Relaxed structures from a DFT study of H2S adsorbed on amorphous HfO2 with 6.7 F per nm²

They can include metastable forms and reference structures, such as a clean host or a free molecule. Learned potentials proposed many of the starting structures, and made any amorphous part.

A slab (F8H8Hf28O55S), relaxed in r2SCAN+rVV10 with the first 49 atoms held:
100
Lattice="11.0452 0 0 -0.3012 10.8186 0 0 0 30" pbc="T T F"
H 3.936 6.808 5
O 4.146 7.473 5.655
H 0.503 1.544 6.021
H 2.618 3.776 6.006
O 1.034 0.885 6.479
O 1.971 3.436 6.627
H 6.892 8.544 6.691
O 1.544 9.102 6.869
O 9.528 8.735 7.066
Hf 3.057 7.979 7.209
H 4.377 10.627 7.22
O 2.018 6.307 7.3
O 4.565 9.685 7.311
O 6.901 8.257 7.61
Hf -0.088 9.996 7.559
O 10.165 4.413 7.75
Hf 2.333 1.742 7.914
O 4.261 1.958 7.916
Hf 1.026 4.792 7.981
H 6.879 6.044 7.958
O 9.872 0.572 8.287
O 6.962 5.309 8.578
O 7.571 2.533 8.751
Hf 8.725 8.243 8.782
O 1.72 0.124 8.932
Hf 5.617 9.168 9.042
O 1.548 3.061 9.13
Hf 8.717 4.309 9.109
O 3.958 7.954 9.117
Hf 5.618 2.347 9.356
O 9.403 6.454 9.389
O 10.53 9.066 9.431
O 5.564 0.263 9.567
Hf 8.797 1.012 9.78
O 7.66 9.826 9.836
O 0.983 5.385 9.872
O 5.046 4.194 9.951
O 6.887 7.56 9.973
O 9.74 2.813 10.215
Hf 6.206 5.764 10.69
O 1.466 8.172 10.661
Hf 0.733 10.249 10.7
Hf -0.152 6.857 10.828
Hf 0.517 3.438 10.92
O 7.726 4.499 10.956
O 4.279 2.079 11.061
O 6.846 1.814 11.203
Hf 3.387 7.977 11.179
O 5.192 9.052 11.168
O 9.954 0.184 11.264
O 0.983 1.502 11.351
O 4.184 6.148 11.361
O 10.293 5.047 11.612
O 2.784 10.203 11.585
Hf 5.148 0.31 11.655
Hf 7.389 8.709 11.734
Hf 4.029 3.965 11.802
O 9.413 8.122 11.805
O 2.043 4.118 12.179
O 6.863 6.839 12.389
O 6.69 10.448 12.511
Hf 7.38 3.162 12.625
O 5.77 4.377 12.655
O 0.428 9.903 12.725
O 0.399 6.864 12.931
Hf 10.744 1.075 12.992
O -0.044 3.157 13.243
O 2.966 8.104 13.233
O 8.813 1.788 13.325
O 3.775 2.767 13.537
O 4.451 0.14 13.579
Hf 10.287 5.133 13.593
O 8.297 4.744 13.761
Hf 10.137 8.617 13.756
Hf 2.229 10.123 13.76
O 7.896 8.679 13.895
O 1.538 1.202 14.03
O 6.436 1.854 14.099
Hf 1.903 3.33 14.119
Hf 7.845 0.18 14.181
Hf 7.501 6.621 14.244
O 9.563 10.519 14.349
O 3.299 5.233 14.359
Hf 1.89 6.872 14.397
O 9.491 6.828 14.619
F 5.476 7.181 14.716
O 0.835 5.038 14.844
Hf 4.61 1.66 14.922
O 0.951 8.63 14.867
F 3.309 0.023 15.641
F 5.229 3.664 15.626
Hf 4.623 5.588 15.748
F 6.558 10.673 15.849
F 2.843 2.725 15.877
F 6.775 5.676 15.952
F 3.161 7.112 16.059
S 5.281 1.511 17.634
F 4.218 5.254 17.58
H 4.69 0.319 17.828
H 4.19 2.203 18.02

A slab (F8H8Hf28O55S), relaxed in r2SCAN+rVV10 with the first 49 atoms held:
100
Lattice="11.0452 0 0 -0.3012 10.8186 0 0 0 30" pbc="T T F"
H 3.936 6.808 5
O 4.146 7.473 5.655
H 0.503 1.544 6.021
H 2.618 3.776 6.006
O 1.034 0.885 6.479
O 1.971 3.436 6.627
H 6.892 8.544 6.691
O 1.544 9.102 6.869
O 9.528 8.735 7.066
Hf 3.057 7.979 7.209
H 4.377 10.627 7.22
O 2.018 6.307 7.3
O 4.565 9.685 7.311
O 6.901 8.257 7.61
Hf -0.088 9.996 7.559
O 10.165 4.413 7.75
Hf 2.333 1.742 7.914
O 4.261 1.958 7.916
Hf 1.026 4.792 7.981
H 6.879 6.044 7.958
O 9.872 0.572 8.287
O 6.962 5.309 8.578
O 7.571 2.533 8.751
Hf 8.725 8.243 8.782
O 1.72 0.124 8.932
Hf 5.617 9.168 9.042
O 1.548 3.061 9.13
Hf 8.717 4.309 9.109
O 3.958 7.954 9.117
Hf 5.618 2.347 9.356
O 9.403 6.454 9.389
O 10.53 9.066 9.431
O 5.564 0.263 9.567
Hf 8.797 1.012 9.78
O 7.66 9.826 9.836
O 0.983 5.385 9.872
O 5.046 4.194 9.951
O 6.887 7.56 9.973
O 9.74 2.813 10.215
Hf 6.206 5.764 10.69
O 1.466 8.172 10.661
Hf 0.733 10.249 10.7
Hf -0.152 6.857 10.828
Hf 0.517 3.438 10.92
O 7.726 4.499 10.956
O 4.279 2.079 11.061
O 6.846 1.814 11.203
Hf 3.387 7.977 11.179
O 5.192 9.052 11.168
O 9.954 0.184 11.264
O 0.983 1.502 11.35
O 4.184 6.148 11.361
O 10.293 5.047 11.611
O 2.784 10.202 11.585
Hf 5.148 0.309 11.655
Hf 7.389 8.709 11.734
Hf 4.029 3.965 11.802
O 9.413 8.122 11.805
O 2.043 4.119 12.179
O 6.863 6.839 12.388
O 6.689 10.447 12.512
Hf 7.38 3.162 12.626
O 5.769 4.377 12.655
O 0.428 9.903 12.725
O 0.399 6.864 12.931
Hf 10.744 1.075 12.992
O -0.044 3.157 13.244
O 2.967 8.104 13.233
O 8.813 1.789 13.324
O 3.774 2.768 13.536
O 4.451 0.141 13.579
Hf 10.287 5.134 13.593
O 8.297 4.743 13.761
Hf 10.138 8.617 13.755
Hf 2.229 10.124 13.761
O 7.897 8.679 13.894
O 1.539 1.202 14.029
O 6.436 1.852 14.102
Hf 1.902 3.331 14.119
Hf 7.847 0.18 14.182
Hf 7.502 6.621 14.244
O 9.564 10.519 14.348
O 3.298 5.233 14.36
Hf 1.891 6.873 14.397
O 9.491 6.828 14.619
F 5.477 7.182 14.718
O 0.835 5.039 14.844
Hf 4.608 1.662 14.921
O 0.952 8.631 14.866
F 3.312 0.025 15.642
F 5.227 3.664 15.627
Hf 4.623 5.588 15.748
F 2.844 2.726 15.877
F 6.579 10.67 15.858
F 6.775 5.675 15.951
F 3.161 7.114 16.058
S 5.298 1.511 17.629
F 4.219 5.259 17.581
H 4.743 0.302 17.827
H 4.192 2.168 18.027

A slab (F8H8Hf28O55S), relaxed in r2SCAN+rVV10 with the first 49 atoms held:
100
Lattice="11.0452 0 0 -0.3012 10.8186 0 0 0 30" pbc="T T F"
H 3.936 6.808 5
O 4.146 7.473 5.655
H 0.503 1.544 6.021
H 2.618 3.776 6.006
O 1.034 0.885 6.479
O 1.971 3.436 6.627
H 6.892 8.544 6.691
O 1.544 9.102 6.869
O 9.528 8.735 7.066
Hf 3.057 7.979 7.209
H 4.377 10.627 7.22
O 2.018 6.307 7.3
O 4.565 9.685 7.311
O 6.901 8.257 7.61
Hf -0.088 9.996 7.559
O 10.165 4.413 7.75
Hf 2.333 1.742 7.914
O 4.261 1.958 7.916
Hf 1.026 4.792 7.981
H 6.879 6.044 7.958
O 9.872 0.572 8.287
O 6.962 5.309 8.578
O 7.571 2.533 8.751
Hf 8.725 8.243 8.782
O 1.72 0.124 8.932
Hf 5.617 9.168 9.042
O 1.548 3.061 9.13
Hf 8.717 4.309 9.109
O 3.958 7.954 9.117
Hf 5.618 2.347 9.356
O 9.403 6.454 9.389
O 10.53 9.066 9.431
O 5.564 0.263 9.567
Hf 8.797 1.012 9.78
O 7.66 9.826 9.836
O 0.983 5.385 9.872
O 5.046 4.194 9.951
O 6.887 7.56 9.973
O 9.74 2.813 10.215
Hf 6.206 5.764 10.69
O 1.466 8.172 10.661
Hf 0.733 10.249 10.7
Hf -0.152 6.857 10.828
Hf 0.517 3.438 10.92
O 7.726 4.499 10.956
O 4.279 2.079 11.061
O 6.846 1.814 11.203
Hf 3.387 7.977 11.179
O 5.192 9.052 11.168
O 9.954 0.184 11.264
O 0.983 1.502 11.351
O 4.184 6.148 11.361
O 10.293 5.047 11.611
O 2.784 10.202 11.585
Hf 5.149 0.309 11.655
Hf 7.389 8.709 11.734
Hf 4.029 3.965 11.802
O 9.413 8.122 11.805
O 2.043 4.119 12.179
O 6.863 6.839 12.389
O 6.689 10.447 12.512
Hf 7.38 3.162 12.626
O 5.769 4.377 12.655
O 0.427 9.903 12.725
O 0.399 6.863 12.931
Hf 10.743 1.075 12.992
O -0.044 3.157 13.243
O 2.966 8.104 13.233
O 8.812 1.789 13.325
O 3.774 2.767 13.536
O 4.451 0.14 13.578
Hf 10.287 5.134 13.593
O 8.297 4.743 13.761
Hf 10.137 8.617 13.756
Hf 2.228 10.123 13.76
O 7.896 8.679 13.895
O 1.538 1.202 14.029
O 6.435 1.853 14.101
Hf 1.902 3.33 14.119
Hf 7.846 0.18 14.182
Hf 7.501 6.621 14.244
O 9.563 10.518 14.348
O 3.298 5.232 14.361
Hf 1.891 6.872 14.398
O 9.491 6.828 14.619
F 5.477 7.181 14.718
O 0.835 5.038 14.844
Hf 4.608 1.661 14.921
O 0.952 8.63 14.866
F 3.31 0.022 15.641
F 5.227 3.662 15.629
Hf 4.623 5.587 15.749
F 2.842 2.725 15.877
F 6.567 10.672 15.853
F 6.775 5.674 15.951
F 3.162 7.113 16.058
S 5.273 1.499 17.635
F 4.219 5.259 17.582
H 4.713 0.289 17.813
H 4.161 2.153 18.021

A slab (F8H8Hf28O55S), relaxed in r2SCAN+rVV10 with the first 49 atoms held:
100
Lattice="11.0452 0 0 -0.3012 10.8186 0 0 0 30" pbc="T T F"
H 3.936 6.808 5
O 4.146 7.473 5.655
H 0.503 1.544 6.021
H 2.618 3.776 6.006
O 1.034 0.885 6.479
O 1.971 3.436 6.627
H 6.892 8.544 6.691
O 1.544 9.102 6.869
O 9.528 8.735 7.066
Hf 3.057 7.979 7.209
H 4.377 10.627 7.22
O 2.018 6.307 7.3
O 4.565 9.685 7.311
O 6.901 8.257 7.61
Hf -0.088 9.996 7.559
O 10.165 4.413 7.75
Hf 2.333 1.742 7.914
O 4.261 1.958 7.916
Hf 1.026 4.792 7.981
H 6.879 6.044 7.958
O 9.872 0.572 8.287
O 6.962 5.309 8.578
O 7.571 2.533 8.751
Hf 8.725 8.243 8.782
O 1.72 0.124 8.932
Hf 5.617 9.168 9.042
O 1.548 3.061 9.13
Hf 8.717 4.309 9.109
O 3.958 7.954 9.117
Hf 5.618 2.347 9.356
O 9.403 6.454 9.389
O 10.53 9.066 9.431
O 5.564 0.263 9.567
Hf 8.797 1.012 9.78
O 7.66 9.826 9.836
O 0.983 5.385 9.872
O 5.046 4.194 9.951
O 6.887 7.56 9.973
O 9.74 2.813 10.215
Hf 6.206 5.764 10.69
O 1.466 8.172 10.661
Hf 0.733 10.249 10.7
Hf -0.152 6.857 10.828
Hf 0.517 3.438 10.92
O 7.726 4.499 10.956
O 4.279 2.079 11.061
O 6.846 1.814 11.203
Hf 3.387 7.977 11.179
O 5.192 9.052 11.168
O 9.954 0.184 11.264
O 0.984 1.501 11.349
O 4.185 6.148 11.361
O 10.291 5.048 11.611
O 2.785 10.202 11.586
Hf 5.151 0.309 11.657
Hf 7.388 8.71 11.735
Hf 4.028 3.965 11.801
O 9.413 8.122 11.807
O 2.042 4.118 12.177
O 6.865 6.839 12.389
O 6.688 10.445 12.514
Hf 7.377 3.162 12.626
O 5.769 4.377 12.653
O 0.429 9.903 12.724
O 0.399 6.862 12.93
Hf 10.745 1.075 12.991
O -0.046 3.158 13.24
O 2.967 8.103 13.234
O 8.814 1.789 13.327
O 3.77 2.76 13.529
O 4.455 0.132 13.582
Hf 10.286 5.133 13.592
O 8.296 4.742 13.764
Hf 10.139 8.617 13.756
Hf 2.229 10.122 13.761
O 7.896 8.681 13.899
O 1.536 1.205 14.028
O 6.432 1.845 14.095
Hf 1.901 3.329 14.115
Hf 7.854 0.183 14.184
Hf 7.502 6.622 14.246
O 3.3 5.231 14.345
O 9.569 10.519 14.346
Hf 1.89 6.871 14.397
O 9.491 6.828 14.618
F 5.473 7.179 14.711
O 0.836 5.037 14.842
Hf 4.601 1.66 14.92
O 0.952 8.628 14.866
F 3.296 0.034 15.631
F 5.251 3.671 15.578
Hf 4.621 5.582 15.736
F 2.856 2.737 15.873
F 6.66 10.743 15.91
F 6.776 5.685 15.959
F 3.156 7.087 16.069
H 6.385 1.956 17.612
F 4.231 5.186 17.565
S 5.133 1.473 17.678
H 4.615 2.69 17.945
